Relaxed structures: P-4m2 AlGaAs2(100) [zincblende (110)] on I-42d AgInS2(110)

2 cells of AlGaAs2(100) on 1 of AgInS2(110), with [011] along [1-11]; the film is strained by +4.0% and −1.0% in the plane and −0.3% along its normal. The learned potential PET-MAD placed the film on the substrate, for up to three pairs of terminations. DFT then relaxed up to 6 Å on each side of the interface, with the rest of the substrate held and the rest of the film rigid, and the same atoms of each slab alone.

The strained slab of P-4m2 AlGaAs2(100) [zincblende (110)] alone (12 Al, 24 As and 12 Ga atoms), relaxed in r2SCAN+rVV10:
48
Lattice="6.9847 0 0 -2.0399 6.6801 0 0 0 35.84" pbc="T T F"
As 5.779 1.048 6.746
As 1.268 4.388 6.746
Al 3.621 0.061 7.372
Al -0.89 3.401 7.372
Ga 6.777 0.318 8.88
Ga 2.265 3.659 8.881
As 2.146 1.161 8.952
As 4.619 4.5 8.952
As 5.649 1.156 10.933
As 1.136 4.497 10.933
Al 3.309 0.304 10.952
Al 5.782 3.644 10.953
Ga 6.788 0.314 12.937
As 2.158 1.161 12.936
Ga 2.276 3.654 12.937
As 4.63 4.501 12.936
Al 3.292 0.302 14.928
As 5.62 1.163 14.929
Al 5.764 3.642 14.928
As 1.108 4.503 14.929
Ga 6.788 0.314 16.921
As 2.158 1.161 16.921
Ga 2.276 3.654 16.921
As 4.63 4.501 16.921
Al 3.292 0.302 18.913
As 5.62 1.163 18.913
Al 5.764 3.642 18.913
As 1.108 4.503 18.913
Ga 6.788 0.314 20.906
As 2.158 1.161 20.905
Ga 2.276 3.654 20.906
As 4.63 4.501 20.905
Al 3.292 0.302 22.897
As 5.62 1.163 22.898
Al 5.764 3.642 22.897
As 1.108 4.503 22.898
Ga 6.793 0.298 24.872
As 2.168 1.137 24.909
Ga 2.281 3.638 24.872
As 4.64 4.478 24.909
As 5.614 1.17 26.867
As 1.101 4.51 26.867
Al 3.284 0.31 26.971
Al 5.756 3.651 26.971
Ga 0.128 0.056 28.418
Ga 2.6 3.396 28.418
As 2.276 1.052 29.094
As 4.749 4.392 29.094

The interface (11 Ag, 12 Al, 24 As, 12 Ga, 11 In and 22 S atoms), relaxed in r2SCAN+rVV10:
92
Lattice="6.9847 0 0 -2.0399 6.6801 0 0 0 60.48" pbc="T T F"
S 2.33 0.765 7.562
S 4.901 4.124 8.075
Ag 2.694 2.942 8.611
In -1.606 6.461 8.573
Ag 3.2 0.148 9.837
S 5.764 0.765 10.088
In 5.97 3.222 10.093
S 1.252 4.226 10.203
S 4.822 4.103 12.124
S 2.403 0.873 12.185
In 2.472 3.355 12.172
Ag -2.015 6.637 12.191
In 3.492 0 14.248
Ag -1.02 3.34 14.248
S 1.37 4.209 14.205
S 5.831 0.801 14.29
In 0 0 16.326
S 2.339 0.801 16.283
Ag 2.472 3.34 16.326
S 4.862 4.209 16.368
Ag 3.492 0 18.404
S 5.882 0.869 18.361
In -1.02 3.34 18.404
S 1.319 4.141 18.446
S 4.811 4.141 20.439
Ag 0 0 20.481
S 2.39 0.869 20.524
In 2.472 3.34 20.481
S 1.37 4.209 22.517
In 3.492 0 22.559
S 5.831 0.801 22.602
Ag -1.02 3.34 22.559
S 2.361 0.775 24.609
Ag 2.507 3.303 24.596
In -2.022 6.679 24.621
S 4.88 4.207 24.72
S 5.875 0.863 26.633
In -0.974 3.321 26.735
S 1.358 4.123 26.724
Ag 1.449 6.658 26.774
Ag -0.005 0.083 28.798
S 2.397 0.902 28.841
S 4.796 4.185 28.788
In 2.365 3.373 28.865
Ga 3.361 0.266 30.842
As 5.677 1.008 30.76
As 1.076 4.447 30.849
Ga 5.775 3.431 30.851
Al 6.742 0.24 32.782
As 2.098 1.078 32.786
Al 2.252 3.552 32.814
As 4.577 4.43 32.759
Ga 3.268 0.232 34.778
As 5.61 1.072 34.791
Ga 5.732 3.56 34.768
As 1.091 4.421 34.788
Al 6.761 0.219 36.771
As 2.105 1.079 36.771
Al 2.249 3.559 36.771
As 4.577 4.419 36.771
Ga 3.272 0.23 38.764
As 5.627 1.077 38.763
Ga 5.745 3.57 38.764
As 1.115 4.418 38.763
Al 6.761 0.219 40.756
As 2.105 1.079 40.756
Al 2.249 3.559 40.756
As 4.577 4.419 40.756
Ga 3.272 0.23 42.748
As 5.627 1.077 42.748
Ga 5.745 3.57 42.748
As 1.115 4.418 42.748
Al 6.761 0.219 44.74
As 2.105 1.079 44.74
Al 2.249 3.559 44.74
As 4.577 4.419 44.74
Ga 3.272 0.23 46.733
As 5.627 1.077 46.732
Ga 5.745 3.57 46.733
As 1.115 4.418 46.732
Al 6.778 0.221 48.715
As 2.135 1.075 48.737
Al 2.266 3.562 48.715
As 4.607 4.415 48.737
As 5.613 1.085 50.713
As 1.101 4.425 50.713
Ga 3.262 0.24 50.79
Ga 5.735 3.58 50.79
Al 2.579 3.323 52.288
Al -1.934 6.663 52.288
As 2.261 0.974 52.922
As 4.733 4.314 52.922

The strained slab of P-4m2 AlGaAs2(100) [zincblende (110)] alone (12 Al, 24 As and 12 Ga atoms), relaxed in r2SCAN+rVV10:
48
Lattice="6.9847 0 0 -2.0399 6.6801 0 0 0 35.84" pbc="T T F"
As 5.739 0.973 6.753
As 1.228 4.312 6.752
Ga -0.917 3.316 7.426
Ga 1.555 6.655 7.426
Al 6.747 0.23 8.874
Al 2.234 3.57 8.873
As 2.096 1.088 8.972
As 4.568 4.428 8.972
As 5.628 1.06 10.928
As 1.116 4.4 10.928
Ga 3.276 0.216 10.969
Ga 5.749 3.556 10.969
Al 6.761 0.221 12.94
As 2.105 1.082 12.94
Al 2.249 3.561 12.94
As 4.577 4.422 12.94
Ga 3.273 0.233 14.933
As 5.627 1.08 14.932
Ga 5.745 3.573 14.933
As 1.115 4.42 14.932
Al 6.761 0.221 16.924
As 2.105 1.082 16.925
Al 2.249 3.561 16.924
As 4.577 4.422 16.925
Ga 3.273 0.233 18.917
As 5.627 1.08 18.917
Ga 5.745 3.573 18.917
As 1.115 4.42 18.917
Al 6.761 0.221 20.909
As 2.105 1.082 20.909
Al 2.249 3.561 20.909
As 4.577 4.422 20.909
Ga 3.273 0.233 22.902
As 5.627 1.08 22.901
Ga 5.745 3.573 22.902
As 1.115 4.42 22.901
Al 6.778 0.224 24.884
As 2.135 1.077 24.906
Al 2.266 3.564 24.884
As 4.607 4.417 24.906
As 5.613 1.088 26.882
As 1.101 4.428 26.882
Ga 3.262 0.242 26.959
Ga 5.735 3.583 26.959
Al 2.579 3.326 28.457
Al -1.933 6.666 28.457
As 2.261 0.977 29.091
As 4.733 4.317 29.091
